Relaxed surfaces of LiTaNb2N4 (Pnn2)

Miller indices refer to the conventional cell with roughly a = 5.2 Å, b = 10.4 Å, c = 9.0 Å. A slab's termination, or an adsorbate's site, needn't be the most stable one. Unless it was free, the lattice is the bulk crystal's, which may come from another functional.

A (100) slab (12 Li, 48 N, 24 Nb and 12 Ta atoms), relaxed in r2SCAN:
96
Lattice="9.0121 0 0 0 10.3754 0 0 0 26.2316" pbc="T T F"
Nb 0.027 2.572 7.668
Nb 3.055 2.605 7.654
Nb 6.063 2.635 7.703
N 7.563 1.34 8.308
N 1.563 3.975 8.349
N 7.586 3.969 8.347
N 1.585 1.219 8.362
N 4.493 1.264 8.36
N 4.508 3.957 8.388
Li 8.988 10.344 9.143
Li 6.164 10.367 9.078
Li 6.007 5.217 9.181
Ta 2.961 0.06 9.345
Ta 0.051 5.049 9.346
Ta 3.127 5.115 9.421
N 1.541 6.385 10
N 4.468 6.456 9.995
N 1.636 9.107 10.01
Nb 1.519 2.547 10.137
Nb 4.612 2.608 10.134
Nb 7.523 2.557 10.116
N 7.602 6.38 10.096
N 4.509 9.186 10.127
N 7.575 9.126 10.18
Nb 0.078 7.804 10.848
Nb 6.049 7.768 10.811
Nb 3.042 7.749 10.9
N 3.069 1.236 10.958
N 6.075 1.235 11.022
N 0.039 1.261 11.004
N 0.011 3.938 10.97
N 3.061 3.926 10.955
N 6.059 3.935 11.023
Ta 7.698 0.005 11.77
Ta 7.371 5.204 11.83
Li 1.486 10.34 11.794
Ta 4.636 10.368 11.841
Li 1.641 5.233 11.865
Li 4.529 5.218 11.858
N 0.012 6.431 12.639
N 6.057 6.462 12.616
N 0.027 9.096 12.599
N 6.078 9.13 12.623
Nb 3.041 2.622 12.729
N 3.067 6.479 12.683
N 3.072 9.147 12.656
Nb 0.075 2.579 12.751
Nb 6.046 2.617 12.787
Nb 1.54 7.805 13.444
N 7.573 1.292 13.548
Nb 4.582 7.767 13.48
Nb 7.547 7.81 13.503
N 4.518 1.243 13.593
N 1.551 1.274 13.615
N 1.572 3.942 13.609
N 4.533 3.908 13.633
N 7.578 3.959 13.576
Li 0.023 0.03 14.373
Ta 2.865 0.017 14.401
Li 6.147 0.045 14.367
Ta 0.13 5.18 14.391
Li 5.992 5.152 14.437
Ta 3.192 5.192 14.461
N 1.569 6.422 15.209
N 4.545 6.449 15.228
N 1.553 9.123 15.208
Nb 7.548 2.561 15.332
N 7.576 6.423 15.273
N 4.517 9.126 15.261
N 7.567 9.114 15.277
Nb 1.542 2.58 15.421
Nb 4.584 2.616 15.384
N 3.096 1.192 16.136
N 3.069 3.939 16.052
N 0.003 3.999 16.105
Nb 3.017 7.745 16.115
Nb 6.025 7.735 16.094
Nb 0.106 7.795 16.097
N 6.047 1.197 16.232
N 8.974 1.269 16.237
N 6.142 3.919 16.222
Ta 7.633 10.303 16.811
Ta 7.467 5.248 16.887
Ta 4.557 10.237 16.885
Li 1.501 0.029 17.05
Li 4.482 5.157 17.089
Li 1.658 5.179 17.153
N 0.002 9.144 17.843
N 6.091 6.406 17.869
N 3.057 6.528 17.924
N 8.999 6.451 17.872
N 3.08 9.157 17.885
N 6.069 9.163 17.883
Nb 1.557 7.823 18.528
Nb 4.533 7.76 18.564
Nb 7.561 7.793 18.577

A (110) slab (18 Li, 72 N, 36 Nb and 18 Ta atoms), relaxed in r2SCAN with the first 54 atoms held:
144
Lattice="9.0121 0 0 0 11.6043 0 0 0 29.1699" pbc="T T F"
N 3.06 5.083 12.022
N 0.01 5.098 12.082
N 6.077 5.063 12.097
N 1.561 7.684 12.4
N 4.525 7.706 12.426
N 7.572 7.663 12.434
Nb 0.069 3.09 13.028
Nb 3.039 3.137 13.018
Nb 6.042 3.105 13.066
N 1.571 1.505 13.221
N 4.516 1.496 13.184
N 7.566 1.553 13.16
Ta 2.888 0 13.424
Li 6.174 0 13.424
Li 9.011 0 13.424
Li 1.668 5.802 13.424
Li 4.505 5.802 13.424
Ta 7.394 5.802 13.424
N 1.571 10.099 13.626
N 4.516 10.108 13.663
N 7.566 10.051 13.687
Nb 0.069 8.514 13.819
Nb 3.039 8.467 13.829
Nb 6.042 8.499 13.782
N 1.561 3.92 14.447
N 4.525 3.899 14.421
N 7.572 3.942 14.413
N 0.01 6.506 14.765
N 3.06 6.521 14.825
N 6.077 6.542 14.75
Nb 7.545 1.921 15.315
Nb 1.536 1.902 15.369
Nb 4.575 1.941 15.359
N 0.019 0.341 15.545
N 3.066 0.321 15.506
N 6.067 0.307 15.544
Ta 0.087 4.638 15.747
Ta 3.2 4.638 15.747
Li 5.998 4.638 15.747
Li 1.492 10.44 15.747
Ta 4.593 10.44 15.747
Ta 7.706 10.44 15.747
N 0.019 8.935 15.949
N 3.066 8.955 15.988
N 6.067 8.969 15.95
Nb 4.575 7.336 16.135
Nb 1.536 7.375 16.125
Nb 7.545 7.356 16.179
N 6.077 2.735 16.744
N 0.01 2.77 16.729
N 3.06 2.755 16.669
N 1.561 5.357 17.047
N 7.572 5.335 17.081
N 4.525 5.378 17.073
N 7.537 6.692 7.445
N 7.594 9.994 7.952
Nb 8.946 5.479 8.419
N 1.596 3.81 8.547
N 4.46 3.852 8.512
Nb 3.009 5.294 8.486
Nb 6.149 5.454 8.461
N 7.533 3.974 8.573
Li 6.164 2.396 8.677
Li 8.997 2.368 8.713
Ta 7.513 8.217 8.715
N 1.635 0.778 8.858
Ta 3.002 2.255 8.884
Li 1.623 8.219 8.918
N 4.516 0.845 8.996
Li 4.561 8.185 9.016
N 7.579 0.804 9.115
Nb 0.053 10.886 9.134
Nb 6.116 10.88 9.132
Nb 3.037 10.862 9.282
N 4.494 6.247 9.7
N 1.543 6.266 9.709
N 7.521 6.224 9.898
N 0.014 8.833 10.059
N 3.068 8.863 10.122
N 6.104 8.909 10.068
Nb 1.514 4.233 10.709
Nb 7.537 4.236 10.706
Nb 4.585 4.279 10.708
N 3.067 2.645 10.831
N 6.066 2.631 10.9
N 0.046 2.677 10.896
Ta 4.654 1.115 11.099
Li 1.493 1.157 11.103
Ta 7.731 1.196 11.086
Ta 0.055 6.939 11.056
Ta 3.162 6.973 11.122
Li 6.001 6.994 11.09
N 0.033 11.256 11.247
N 3.059 11.272 11.335
N 6.097 11.293 11.308
Nb 1.538 9.699 11.463
Nb 4.587 9.657 11.472
Nb 7.543 9.68 11.522
Nb 0.059 0.76 17.695
Nb 3.027 0.821 17.695
Nb 6.02 0.771 17.727
N 4.503 10.763 17.839
N 7.55 10.826 17.835
N 1.534 10.792 17.922
Li 6.117 9.344 18.045
Li 1.678 3.444 18.129
Li 4.498 3.424 18.084
Ta 7.458 3.418 18.085
Li 0.006 9.313 18.07
Ta 2.832 9.328 18.069
N 1.569 7.773 18.257
N 4.519 7.784 18.323
N 7.548 7.758 18.321
Nb 6.043 6.163 18.409
Nb 3.035 6.146 18.469
Nb 0.092 6.193 18.456
N 4.49 1.523 19.126
N 1.526 1.559 19.142
N 7.547 1.598 19.065
N 0.053 4.212 19.354
N 6.096 4.223 19.365
N 3.082 4.214 19.477
Nb 4.484 11.195 20.001
Nb 7.57 11.176 19.962
N 3.075 9.522 20.127
Nb 1.51 11.181 20.136
Ta 7.626 8.165 20.214
N 8.972 9.586 20.198
Ta 4.533 8.064 20.262
N 6.034 9.584 20.34
Li 5.994 2.398 20.354
Li 1.503 8.078 20.435
Ta 0.176 2.286 20.528
N 9 6.617 20.621
Ta 3.244 2.354 20.662
Nb 4.626 4.988 20.684
Nb 1.509 5.058 20.691
Nb 7.575 5.054 20.651
N 3.117 6.563 20.682
N 6.047 6.652 20.675
N 3.127 0.416 21.216
N 8.928 0.47 21.199
N 1.553 3.15 21.556
N 4.588 3.307 21.652

A (011) slab (12 Li, 48 N, 24 Nb and 12 Ta atoms), relaxed in r2SCAN with the first 36 atoms held:
96
Lattice="5.1973 0 0 0 13.7429 0 0 0 28.1194" pbc="T T F"
Ta 0 6.015 11.754
Ta 2.599 12.887 11.754
N 3.453 0.96 11.931
N 4.343 7.832 11.931
Nb 4.309 2.949 12.212
Nb 3.487 9.82 12.212
N 3.53 4.964 12.481
N 4.266 11.835 12.481
Li 0 -0.001 12.738
Li 2.599 6.871 12.738
N 0.855 1.978 13.103
N 1.744 8.85 13.103
Nb 1.768 3.973 13.313
Nb 0.831 10.844 13.313
N 0.854 5.936 13.577
N 1.744 12.808 13.577
Li 2.599 0.978 13.866
Li 0 7.85 13.866
N 3.479 2.932 14.254
N 4.317 9.803 14.254
Nb 4.336 4.965 14.488
Nb 3.46 11.836 14.488
N 4.342 0.083 14.749
N 3.454 6.954 14.749
Ta 0 1.894 14.92
Ta 2.599 8.765 14.92
N 0.884 3.891 15.342
N 1.715 10.762 15.342
Nb 1.711 5.937 15.586
Nb 0.888 12.808 15.586
N 1.718 1.089 15.854
N 0.88 7.961 15.854
Ta 2.599 3.012 16.207
Ta 0 9.883 16.207
N 3.439 4.903 16.517
N 4.357 11.774 16.517
N 4.202 3.946 7.539
N 3.593 10.817 7.539
N 3.39 0.967 7.893
Nb 3.515 5.927 7.85
N 4.406 7.839 7.893
Nb 4.281 12.798 7.85
Ta 2.757 2.853 8.329
Ta 5.039 9.725 8.329
N 1.799 4.891 8.488
N 0.8 11.763 8.488
Nb 1.679 0.025 8.859
Nb 0.919 6.896 8.859
N 0.878 2.067 9.048
N 1.721 8.938 9.048
Ta 0.145 4.038 9.212
Ta 2.454 10.91 9.212
N 4.359 5.873 9.749
N 3.437 12.744 9.749
Nb 4.37 0.97 9.945
Nb 3.426 7.841 9.945
N 3.505 2.988 10.133
N 4.291 9.86 10.133
Li 2.618 5.006 10.655
Li 5.178 11.877 10.655
N 0.923 0.028 10.827
N 1.675 6.899 10.827
Nb 1.714 2.017 11.118
Nb 0.884 8.888 11.118
N 0.829 4.013 11.306
N 1.769 10.884 11.306
Nb 4.374 6.87 16.76
Nb 3.421 13.741 16.76
N 4.31 2.014 16.943
N 3.486 8.885 16.943
Li 5.187 4.079 17.333
Li 2.609 10.951 17.333
N 0.946 5.953 17.618
N 1.652 12.824 17.618
Nb 0.841 1.059 17.9
Nb 1.757 7.931 17.9
N 1.685 3.13 18.083
N 0.913 10.002 18.083
Ta 2.591 5.054 18.628
Ta 0.008 11.925 18.628
N 4.333 0.013 18.838
N 3.463 6.885 18.838
Nb 3.452 1.975 18.94
Nb 4.344 8.846 18.94
N 4.242 3.89 19.278
N 3.554 10.761 19.278
Li 0.022 6.014 19.549
Li 2.576 12.886 19.549
N 1.733 1.32 19.935
Nb 0.781 3.157 19.92
N 0.865 8.191 19.935
Nb 1.818 10.029 19.92
N 1.625 4.931 20.315
N 0.973 11.802 20.315
Li 0.373 0.024 20.613
Li 2.226 6.895 20.613

A (103) slab (24 Li, 96 N, 48 Nb and 24 Ta atoms), relaxed in r2SCAN with the first 96 atoms held:
192
Lattice="10.3754 0 0 0 18.0089 0 0 0 26.2095" pbc="T T F"
Nb 2.565 1.454 10.912
Nb 2.616 4.505 10.939
N 9.151 4.452 10.937
N 6.443 7.485 10.91
N 9.145 7.515 10.917
Nb 2.623 10.458 10.912
Nb 2.572 13.509 10.939
N 6.412 13.456 10.937
N 6.418 16.519 10.917
N 9.12 16.489 10.91
N 6.408 1.483 10.96
N 9.104 1.53 10.98
N 6.443 4.459 10.954
Nb 2.602 7.466 10.957
N 6.459 10.534 10.98
N 9.155 10.487 10.96
N 9.12 13.463 10.954
Nb 2.586 16.47 10.957
Ta 5.188 3.06 11.666
Ta 0 12.064 11.666
Li 0 0.001 11.765
Li 5.188 6.008 11.757
Ta 0 8.961 11.841
Li 5.188 9.005 11.765
Li 0 15.013 11.757
Ta 5.188 17.966 11.841
Ta 0 2.903 11.936
Li 0 5.92 11.91
Ta 5.188 11.908 11.936
Li 5.188 14.925 11.91
N 3.957 1.479 12.633
N 1.271 4.417 12.649
N 1.23 10.484 12.633
N 3.917 13.422 12.649
N 1.255 1.501 12.656
Nb 7.79 1.469 12.696
N 3.967 4.458 12.68
Nb 7.811 4.515 12.681
N 1.225 7.496 12.697
N 3.932 7.478 12.699
Nb 7.76 7.467 12.652
N 3.932 10.505 12.656
Nb 7.773 10.474 12.696
N 1.22 13.463 12.68
Nb 7.752 13.519 12.681
N 1.256 16.482 12.699
N 3.963 16.5 12.697
Nb 7.803 16.472 12.652
Nb 2.572 0 13.54
N 6.418 3.01 13.518
N 9.12 2.98 13.511
Nb 2.565 5.953 13.512
Nb 2.616 9.005 13.54
N 9.151 8.951 13.538
N 6.443 11.984 13.511
N 9.145 12.015 13.518
Nb 2.623 14.958 13.512
N 6.412 17.956 13.538
Nb 2.586 2.961 13.558
N 6.408 5.983 13.561
N 9.104 6.03 13.581
N 6.443 8.958 13.555
Nb 2.602 11.965 13.558
N 6.459 15.034 13.581
N 9.155 14.987 13.561
N 9.12 17.963 13.555
Ta 5.188 7.559 14.267
Ta 0 16.564 14.267
Li 0 1.503 14.358
Li 0 4.5 14.366
Ta 5.188 4.456 14.442
Li 5.188 10.508 14.358
Ta 0 13.461 14.442
Li 5.188 13.505 14.366
Li 5.188 1.415 14.511
Ta 0 7.403 14.537
Li 0 10.42 14.511
Ta 5.188 16.407 14.537
N 3.957 5.979 15.234
N 1.271 8.917 15.25
N 1.23 14.983 15.234
N 3.917 17.921 15.25
Nb 7.752 0.01 15.282
N 1.256 2.973 15.3
N 3.963 2.991 15.298
Nb 7.803 2.962 15.253
N 1.255 6 15.257
Nb 7.79 5.969 15.297
N 3.967 8.958 15.28
Nb 7.811 9.015 15.282
N 1.225 11.996 15.298
N 3.932 11.978 15.3
Nb 7.76 11.967 15.253
N 3.932 15.005 15.257
Nb 7.773 14.974 15.297
N 1.22 17.963 15.28
Nb 7.765 4.47 7.642
Nb 7.797 7.48 7.624
Nb 7.798 13.475 7.642
Nb 7.766 16.485 7.624
Nb 7.825 1.466 7.671
Nb 7.738 10.471 7.671
N 6.537 2.984 8.235
N 9.026 11.989 8.235
N 9.164 3.02 8.318
N 9.196 5.971 8.266
N 9.136 8.962 8.329
N 6.399 12.024 8.318
N 6.367 14.976 8.266
N 6.427 17.967 8.329
N 6.43 6.032 8.372
N 6.428 8.909 8.355
N 9.133 15.037 8.372
N 9.135 17.914 8.355
Li 5.161 1.604 9.039
Li 0.027 10.608 9.039
Li 5.162 4.481 9.133
Li 0.026 13.486 9.133
Li 0.025 1.402 9.243
Li 5.163 10.407 9.243
Ta 10.298 4.451 9.345
Ta 10.261 7.488 9.293
Ta 5.265 13.456 9.345
Ta 5.302 16.493 9.293
Ta 5.179 7.467 9.424
Ta 0.009 16.471 9.424
N 1.203 5.974 10.001
N 3.985 14.978 10.001
Nb 7.81 0.051 10.091
Nb 7.749 2.948 10.073
N 1.2 3.034 10.128
Nb 7.751 5.947 10.088
N 3.92 6.054 10.08
N 1.19 8.919 10.116
N 3.91 8.892 10.068
Nb 7.753 9.055 10.091
N 3.988 12.038 10.128
Nb 7.814 11.952 10.073
Nb 7.812 14.952 10.088
N 1.268 15.058 10.08
N 1.278 17.897 10.068
N 3.998 17.923 10.116
N 3.914 2.983 10.18
N 1.274 11.988 10.18
N 9.101 7.485 16.037
N 6.462 16.49 16.037
Nb 2.645 1.44 16.122
N 6.403 4.426 16.088
N 9.118 4.399 16.145
Nb 2.59 4.533 16.127
Nb 2.595 7.44 16.14
N 6.385 7.562 16.067
Nb 2.543 10.445 16.122
N 6.445 13.404 16.145
N 9.16 13.43 16.088
Nb 2.597 13.537 16.127
Nb 2.593 16.445 16.14
N 9.178 16.567 16.067
N 6.452 1.55 16.17
N 9.169 1.477 16.188
N 6.394 10.481 16.188
N 9.111 10.554 16.17
Ta 0.05 3.079 16.801
Ta 5.138 12.083 16.801
Ta 5.145 2.842 16.921
Ta 5.097 8.982 16.902
Ta 0.043 11.846 16.921
Ta 0.09 17.987 16.902
Li 0.004 6.041 17.096
Li 5.242 5.954 17.092
Li 0.007 8.873 17.059
Li 5.184 15.045 17.096
Li 10.321 14.958 17.092
Li 5.18 17.877 17.059
N 1.188 1.498 17.885
N 3.971 1.49 17.904
N 1.258 4.436 17.857
N 3.966 4.386 17.898
N 1.378 7.477 17.939
N 4.024 7.497 17.908
N 1.217 10.494 17.904
N 3.999 10.502 17.885
N 1.222 13.39 17.898
N 3.929 13.44 17.857
N 1.164 16.501 17.908
N 3.81 16.482 17.939
Nb 2.663 5.993 18.546
Nb 2.524 14.997 18.546
Nb 2.584 2.969 18.594
Nb 2.613 8.966 18.581
Nb 2.604 11.974 18.594
Nb 2.575 17.97 18.581

A (102) slab (24 Li, 96 N, 48 Nb and 24 Ta atoms), relaxed in r2SCAN with the first 96 atoms held:
192
Lattice="10.3754 0 0 0 13.7573 0 0 0 30.2586" pbc="T T F"
Li 0 0.001 11.977
N 6.443 4.532 12.023
N 9.151 4.528 12.006
Nb 2.616 4.58 12.018
N 1.22 9.121 12.016
N 3.917 9.086 11.978
Nb 7.752 9.176 12.027
Ta 5.188 13.7 12.044
Ta 5.188 3.023 12.458
Nb 2.602 7.484 12.595
N 6.443 7.512 12.552
N 9.145 7.54 12.565
N 1.256 12.082 12.605
N 3.963 12.1 12.607
Nb 7.803 12.08 12.557
Ta 0 2.819 12.694
N 1.255 1.305 13.135
N 3.957 1.289 13.109
Li 5.188 5.902 13.105
Nb 2.623 10.431 13.116
Nb 7.79 1.267 13.169
Li 0 5.786 13.238
N 6.459 10.493 13.198
N 9.155 10.451 13.169
N 1.271 4.171 13.68
N 3.967 4.205 13.718
Nb 7.811 4.261 13.73
Ta 0 8.785 13.746
Li 5.188 8.843 13.679
Nb 2.572 13.422 13.72
N 6.412 13.37 13.708
N 9.12 13.374 13.726
Ta 0 11.865 14.16
Nb 2.586 2.569 14.297
N 6.418 2.625 14.267
N 9.12 2.596 14.255
N 1.225 7.185 14.309
N 3.932 7.167 14.308
Nb 7.76 7.165 14.259
Ta 5.188 11.661 14.396
Li 0 0.986 14.807
Nb 2.565 5.516 14.818
N 1.23 10.131 14.811
N 3.932 10.147 14.838
Li 5.188 0.871 14.94
N 6.408 5.535 14.871
N 9.104 5.578 14.9
Nb 7.773 10.109 14.871
Li 0 3.928 15.382
Ta 5.188 3.87 15.448
Nb 2.616 8.507 15.422
N 6.443 8.459 15.428
N 9.151 8.455 15.41
N 1.22 13.047 15.42
N 3.917 13.013 15.382
Nb 7.752 13.103 15.432
Ta 5.188 6.95 15.863
Nb 7.803 2.25 15.962
N 1.256 2.251 16.01
N 3.963 2.27 16.011
Nb 2.602 11.411 15.999
N 6.443 11.438 15.957
N 9.145 11.467 15.97
Ta 0 6.746 16.099
Nb 2.623 0.601 16.52
N 1.255 5.232 16.54
N 3.957 5.216 16.514
Li 5.188 9.828 16.51
N 9.155 0.62 16.573
N 6.459 0.662 16.602
Nb 7.79 5.194 16.573
Li 0 9.713 16.643
N 6.412 3.54 17.112
N 9.12 3.543 17.13
Nb 2.572 3.592 17.125
N 1.271 8.097 17.085
N 3.967 8.132 17.122
Nb 7.811 8.187 17.134
Li 5.188 12.77 17.084
Ta 0 12.712 17.151
Ta 0 2.035 17.565
Nb 2.586 6.495 17.702
N 9.12 6.523 17.659
N 6.418 6.551 17.672
N 1.225 11.112 17.714
N 3.932 11.094 17.712
Nb 7.76 11.092 17.664
Ta 5.188 1.83 17.801
N 1.23 0.3 18.216
N 3.932 0.317 18.242
Li 0 4.913 18.212
Nb 2.565 9.443 18.223
Nb 7.773 0.279 18.276
Li 5.188 4.798 18.345
N 6.408 9.462 18.276
N 9.104 9.505 18.305
Nb 7.834 12.922 7.651
N 6.31 11.491 7.991
N 9.187 11.569 8.107
Nb 7.817 2.197 8.225
N 9.109 0.542 8.628
N 6.439 0.601 8.579
Li 0.116 9.979 8.683
Nb 7.79 5.151 8.778
Ta 5.228 9.859 8.817
N 6.56 3.557 9.061
N 9.183 3.582 9.125
N 3.993 8.302 9.132
Nb 7.777 8.047 9.292
N 1.262 8.304 9.286
Ta 5.345 12.795 9.298
Ta 10.373 12.72 9.414
Li 5.157 2.092 9.601
N 9.157 6.444 9.694
Nb 7.822 11.017 9.701
N 4.018 11.136 9.713
Li 0.02 1.854 9.77
N 6.432 6.499 9.783
Nb 2.561 6.757 9.75
N 1.28 11.218 9.763
Li 5.263 4.77 10.249
N 3.995 0.245 10.339
N 1.281 0.252 10.272
Ta 0.052 4.771 10.308
N 9.089 9.418 10.286
N 6.4 9.451 10.344
Nb 2.582 9.571 10.303
Nb 7.809 0.362 10.35
Ta 10.355 7.816 10.681
N 1.198 3.227 10.926
N 3.938 3.2 10.95
Nb 7.773 3.21 10.89
Ta 5.134 7.692 10.909
Nb 2.558 12.439 10.891
N 6.459 12.415 10.869
N 9.117 12.415 10.857
Nb 2.571 1.61 11.358
N 1.236 6.221 11.438
N 3.893 6.183 11.389
Li 0.017 10.757 11.406
N 6.409 1.603 11.482
N 9.109 1.63 11.521
Nb 7.768 6.155 11.498
Li 5.169 10.643 11.616
N 1.231 3.241 18.823
N 3.912 3.193 18.771
Ta 5.231 7.915 18.793
Li 10.363 7.884 18.768
N 9.153 12.392 18.841
Nb 2.613 12.468 18.789
Nb 7.751 3.243 18.882
N 6.474 12.387 18.896
N 6.433 1.659 19.32
Nb 2.594 1.586 19.38
N 9.177 1.675 19.398
Nb 7.811 6.139 19.376
N 1.291 6.205 19.401
N 3.965 6.206 19.399
Ta 0.034 10.713 19.535
Ta 5.139 10.952 19.454
Nb 2.642 4.511 19.926
Li 0.031 0.03 19.981
Li 5.137 0.13 20.048
N 9.167 4.511 20.019
N 6.465 4.581 20.003
Nb 7.839 9.022 20.004
N 1.281 9.179 19.997
N 3.974 9.161 19.951
Ta 0.063 2.928 20.39
N 6.39 7.412 20.435
Li 5.2 2.833 20.548
N 9.113 7.379 20.534
Nb 7.786 11.811 20.484
N 1.249 12.085 20.525
N 3.933 12.16 20.529
Nb 2.604 7.591 20.569
Ta 5.143 5.759 20.917
Ta 0.082 5.961 20.873
N 6.461 10.394 20.919
N 9.125 10.352 21
Nb 2.624 10.543 20.966
N 1.203 1.335 21.15
N 3.821 1.296 21.187
Nb 2.547 13.453 21.478
Li 10.299 8.646 21.619
N 1.21 4.234 21.654
N 3.948 4.236 21.654
Li 5.294 8.65 21.656
Nb 2.618 2.621 22.072
N 1.203 7.016 22.178
N 4.028 6.969 22.21
Nb 2.627 5.659 22.603

A (121) slab (24 Li, 96 N, 48 Nb and 24 Ta atoms), relaxed in r2SCAN with the first 69 atoms held:
192
Lattice="10.4034 0 0 5.1928 13.7378 0 0 0 28.4346" pbc="T T F"
Li 2.595 2.951 11.921
Li 10.393 9.82 11.921
Ta 7.873 2.923 11.954
Ta 5.268 9.791 11.954
N 4.345 7.914 12.24
N 9.54 7.875 12.247
N 3.531 1.003 12.25
N 8.73 1.038 12.257
Nb 3.525 5.868 12.506
Nb 8.726 5.88 12.516
Nb 9.538 12.709 12.505
Nb 14.74 12.753 12.543
N 9.57 3.842 12.763
N 4.385 3.87 12.778
N 8.677 10.725 12.818
N 13.909 10.713 12.753
Ta 5.098 2.005 13.011
Ta 12.896 8.874 13.011
Ta 10.571 1.903 13.129
Ta 7.965 8.772 13.129
N 7.011 6.911 13.334
N 0.888 0.036 13.365
N 6.067 0.041 13.397
N 12.192 6.919 13.402
Nb 6.112 4.941 13.63
Nb 11.313 4.897 13.592
Nb 6.967 11.797 13.634
Nb 12.169 11.764 13.606
N 1.742 2.902 13.892
N 6.95 2.903 13.853
N 6.125 9.757 13.863
N 11.329 9.768 13.896
Li 2.59 0.987 14.184
Li 10.388 7.856 14.184
Li 7.945 0.929 14.251
Li 5.339 7.798 14.251
N 9.586 5.892 14.532
N 4.368 5.91 14.558
N 13.878 12.723 14.552
N 8.707 12.788 14.554
Nb 3.483 3.886 14.767
Nb 8.685 3.919 14.796
Nb 4.385 10.776 14.789
Nb 9.587 10.764 14.779
N 4.394 1.893 15.002
N 9.616 1.962 15
N 3.462 8.768 15.01
N 8.686 8.801 15.01
Li 10.402 0 15.321
Li 7.797 6.869 15.321
Ta 2.672 6.84 15.354
Ta 10.47 13.709 15.354
N 6.943 4.924 15.647
N 12.152 4.963 15.641
N 6.127 11.79 15.651
N 11.326 11.825 15.657
Nb 6.13 2.929 15.916
Nb 11.331 2.917 15.906
Nb 6.942 9.758 15.905
Nb 12.144 9.802 15.943
N 1.788 0.919 16.178
N 6.973 0.891 16.163
N 6.08 7.774 16.218
N 11.312 7.762 16.154
Ta 10.3 5.923 16.411
Ta 7.695 12.792 16.411
Ta 5.369 5.821 16.529
Ta 13.167 12.69 16.529
N 4.414 3.96 16.734
Li 5.017 0.004 7.541
Li 3.016 6.766 7.531
N 3.548 4.793 7.797
N 8.845 4.933 7.85
N 14.67 11.619 7.795
N 9.416 11.825 7.823
Nb 4.395 3.115 8.143
Nb 13.866 9.84 8.13
N 3.363 1.009 8.233
N 8.621 1.244 8.167
Nb 9.56 2.961 8.167
N 9.685 7.909 8.223
N 4.448 8.065 8.171
Nb 8.711 9.837 8.166
Li 13.179 12.948 8.369
Li 5.204 6.029 8.466
Ta 10.311 5.936 8.658
Ta 7.91 12.78 8.687
N 6.124 3.84 8.767
N 11.289 4.008 8.848
N 12.148 10.725 8.831
N 6.986 10.838 8.808
Nb 6.952 1.883 9.169
Nb 1.691 1.988 9.209
Nb 6.158 8.828 9.16
Nb 11.371 8.811 9.199
N 6.955 6.815 9.334
N 12.202 6.813 9.329
N 6.071 13.697 9.343
N 11.296 13.676 9.336
Ta 7.63 4.926 9.479
Ta 5.123 11.834 9.465
Ta 10.642 11.7 9.587
Ta 2.675 4.918 9.673
N 3.479 3.015 9.955
N 8.687 3.027 10.046
N 4.368 9.907 10.016
N 9.601 9.876 9.975
Nb 4.366 1.024 10.232
Nb 9.572 0.98 10.213
Nb 3.521 7.855 10.207
Nb 8.697 7.903 10.238
N 9.536 5.878 10.448
N 4.321 5.868 10.487
N 8.714 12.732 10.461
N 13.961 12.745 10.489
Li 5.147 3.975 10.825
Li 13.016 10.862 10.808
Li 10.537 3.901 10.874
Li 7.919 10.773 10.892
N 0.894 1.953 11.149
N 12.179 8.837 11.143
N 6.109 1.985 11.162
N 6.961 8.85 11.157
Nb 6.075 6.82 11.358
Nb 11.293 6.865 11.418
Nb 6.971 13.726 11.408
Nb 12.186 13.689 11.363
N 7.001 4.846 11.577
N 12.2 4.914 11.605
N 6.062 11.719 11.633
N 11.265 11.769 11.577
N 9.61 3.967 16.812
N 8.641 10.818 16.802
N 13.892 10.821 16.773
Nb 3.538 1.991 17.032
Nb 8.73 1.954 16.984
Nb 4.345 8.843 17.039
Nb 9.547 8.827 16.991
N 9.552 13.69 17.246
N 3.513 6.799 17.263
N 8.722 6.837 17.28
N 14.759 13.693 17.283
Li 7.805 4.884 17.547
Li 2.711 4.852 17.584
Li 10.502 11.721 17.58
Li 5.196 11.76 17.562
N 6.987 2.918 17.939
N 1.765 2.96 17.996
N 6.104 9.823 17.994
N 11.294 9.784 17.953
Nb 0.879 0.938 18.185
Nb 6.087 0.948 18.187
Nb 6.985 7.803 18.193
Nb 12.194 7.815 18.197
N 6.113 5.789 18.411
N 11.271 5.828 18.372
N 6.97 12.68 18.378
N 12.199 12.686 18.406
Li 5.131 3.908 18.801
Li 13.164 10.793 18.843
Ta 7.945 10.823 18.913
Ta 10.332 3.987 18.953
N 4.371 1.977 19.086
N 9.556 2.024 19.056
N 3.504 8.843 19.094
N 8.721 8.886 19.067
Nb 4.29 6.799 19.249
Nb 8.765 13.709 19.236
Nb 9.527 6.852 19.257
Nb 13.967 13.672 19.253
N 8.651 4.865 19.598
N 9.628 11.721 19.557
Ta 7.698 2.86 19.741
N 3.431 4.86 19.654
N 14.834 11.762 19.716
Ta 2.601 2.922 19.765
Ta 5.283 9.744 19.771
Ta 10.584 9.747 19.757
N 1.907 0.91 20.187
N 7.061 0.94 20.2
N 5.957 7.77 20.187
N 11.227 7.826 20.216
Nb 11.391 12.584 20.229
Nb 6.866 5.73 20.256
Nb 12.152 5.834 20.263
Nb 6.141 12.748 20.273
N 11.453 3.865 20.598
N 6.827 10.766 20.561
N 6.379 3.89 20.794
N 11.888 10.757 20.814
Li 5.466 1.992 20.893
Li 12.833 8.878 20.894
